Relaxed structures from a DFT study of AlCl3F adsorbed on Al-terminated Al3Ta(110)

They can include metastable forms and reference structures, such as a clean host or a free molecule. Learned potentials proposed many of the starting structures, and made any amorphous part.

A slab (Al67Cl3FTa18), relaxed in rev-vdW-DF2 with the first 48 atoms held:
89
Lattice="10.8783 0 0 -2.7196 12.8247 0 0 0 27.5" pbc="T T F"
Al 1.36 2.138 6
Al 4.079 2.138 6
Al 6.799 2.138 6
Al 9.518 2.138 6
Al -1.36 6.412 6
Al 1.36 6.412 6
Al 4.079 6.412 6
Al 6.799 6.412 6
Al -1.36 10.687 6
Al 1.36 10.687 6
Al 4.079 10.687 6
Al 6.799 10.687 6
Al 0 0 7.36
Ta 2.72 0 7.36
Al 5.439 0 7.36
Ta 8.159 0 7.36
Ta 0 4.275 7.36
Al 2.72 4.275 7.36
Ta 5.439 4.275 7.36
Al 8.159 4.275 7.36
Al 0 8.55 7.36
Ta 2.72 8.55 7.36
Al 5.439 8.55 7.36
Ta 8.159 8.55 7.36
Al 1.36 2.138 8.72
Al 4.079 2.138 8.72
Al 6.799 2.138 8.72
Al 9.518 2.138 8.72
Al -1.36 6.412 8.72
Al 1.36 6.412 8.72
Al 4.079 6.412 8.72
Al 6.799 6.412 8.72
Al -1.36 10.687 8.72
Al 1.36 10.687 8.72
Al 4.079 10.687 8.72
Al 6.799 10.687 8.72
Ta 0 0 10.079
Al 2.72 0 10.079
Ta 5.439 0 10.079
Al 8.159 0 10.079
Al 0 4.275 10.079
Ta 2.72 4.275 10.079
Al 5.439 4.275 10.079
Ta 8.159 4.275 10.079
Ta 0 8.55 10.079
Al 2.72 8.55 10.079
Ta 5.439 8.55 10.079
Al 8.159 8.55 10.079
Al 1.359 2.13 11.418
Al 4.079 2.137 11.413
Al 6.8 2.144 11.416
Al 9.519 2.137 11.423
Al -1.362 6.418 11.426
Al 1.357 6.407 11.398
Al 4.081 6.407 11.396
Al 6.799 6.417 11.422
Al -1.36 10.682 11.424
Al 1.359 10.694 11.393
Al 4.082 10.693 11.394
Al 6.798 10.681 11.428
Ta 0.004 4.285 12.799
Ta 5.434 4.287 12.784
Ta 8.155 8.548 12.811
Ta 2.722 8.553 12.767
Ta 0.004 12.808 12.79
Ta 5.433 12.814 12.788
Al 0.008 8.549 12.947
Al 5.438 0.022 12.988
Al 2.721 4.255 12.989
Al 5.433 8.555 12.967
Al 8.16 4.318 13.053
Al 8.157 12.78 13.063
Al 1.4 6.403 14.017
Al 4.057 6.403 14.017
Al 1.387 10.694 14.014
Al 4.053 10.702 14.013
Al 1.356 2.132 14.056
Al 4.08 2.137 14.053
Al 6.803 2.14 14.055
Al 9.517 2.134 14.058
Al -1.291 6.42 14.133
Al 6.743 6.413 14.129
Al -1.311 10.666 14.135
Al 6.76 10.68 14.15
Al 8.239 8.464 15.567
F -1.368 7.078 15.869
Cl 6.593 10.178 16.404
Cl 6.762 6.872 16.491
Cl -1.105 9.97 16.474

A slab (Al67Cl3FTa18), relaxed in rev-vdW-DF2 with the first 48 atoms held:
89
Lattice="10.8783 0 0 -2.7196 12.8247 0 0 0 27.5" pbc="T T F"
Al 1.36 2.138 6
Al 4.079 2.138 6
Al 6.799 2.138 6
Al 9.518 2.138 6
Al -1.36 6.412 6
Al 1.36 6.412 6
Al 4.079 6.412 6
Al 6.799 6.412 6
Al -1.36 10.687 6
Al 1.36 10.687 6
Al 4.079 10.687 6
Al 6.799 10.687 6
Al 0 0 7.36
Ta 2.72 0 7.36
Al 5.439 0 7.36
Ta 8.159 0 7.36
Ta 0 4.275 7.36
Al 2.72 4.275 7.36
Ta 5.439 4.275 7.36
Al 8.159 4.275 7.36
Al 0 8.55 7.36
Ta 2.72 8.55 7.36
Al 5.439 8.55 7.36
Ta 8.159 8.55 7.36
Al 1.36 2.138 8.72
Al 4.079 2.138 8.72
Al 6.799 2.138 8.72
Al 9.518 2.138 8.72
Al -1.36 6.412 8.72
Al 1.36 6.412 8.72
Al 4.079 6.412 8.72
Al 6.799 6.412 8.72
Al -1.36 10.687 8.72
Al 1.36 10.687 8.72
Al 4.079 10.687 8.72
Al 6.799 10.687 8.72
Ta 0 0 10.079
Al 2.72 0 10.079
Ta 5.439 0 10.079
Al 8.159 0 10.079
Al 0 4.275 10.079
Ta 2.72 4.275 10.079
Al 5.439 4.275 10.079
Ta 8.159 4.275 10.079
Ta 0 8.55 10.079
Al 2.72 8.55 10.079
Ta 5.439 8.55 10.079
Al 8.159 8.55 10.079
Al 1.358 2.14 11.429
Al 4.078 2.136 11.397
Al 6.8 2.136 11.396
Al 9.52 2.14 11.422
Al -1.36 6.411 11.416
Al 1.361 6.409 11.417
Al 4.078 6.415 11.412
Al 6.8 6.416 11.415
Al -1.362 10.69 11.415
Al 1.359 10.684 11.412
Al 4.079 10.684 11.414
Al 6.802 10.69 11.411
Ta 2.726 0.008 12.774
Ta 8.155 0.008 12.777
Ta -0.001 4.256 12.786
Ta 5.44 4.277 12.783
Ta 2.72 8.547 12.791
Ta 8.159 8.562 12.798
Al 0.002 0.047 13.026
Al 2.716 4.253 13.016
Al 8.161 4.265 13.011
Al 0 8.553 13.013
Al 5.439 8.555 13.004
Al 2.722 12.81 12.981
Al 4.099 2.119 14.016
Al 6.785 2.123 14.015
Al 6.796 10.706 14.05
Al 9.494 2.154 14.133
Al -1.354 6.403 14.057
Al 1.352 6.398 14.055
Al 4.076 6.41 14.05
Al 6.804 6.416 14.053
Al -1.355 10.715 14.061
Al 1.357 10.7 14.053
Al 4.08 10.697 14.054
Al 1.379 2.14 14.161
F 1.415 2.004 16.068
Cl 9.324 2.186 16.678
Cl -2.379 12.031 17.049
Al 0.373 1.322 17.32
Cl 0.983 2.04 19.19
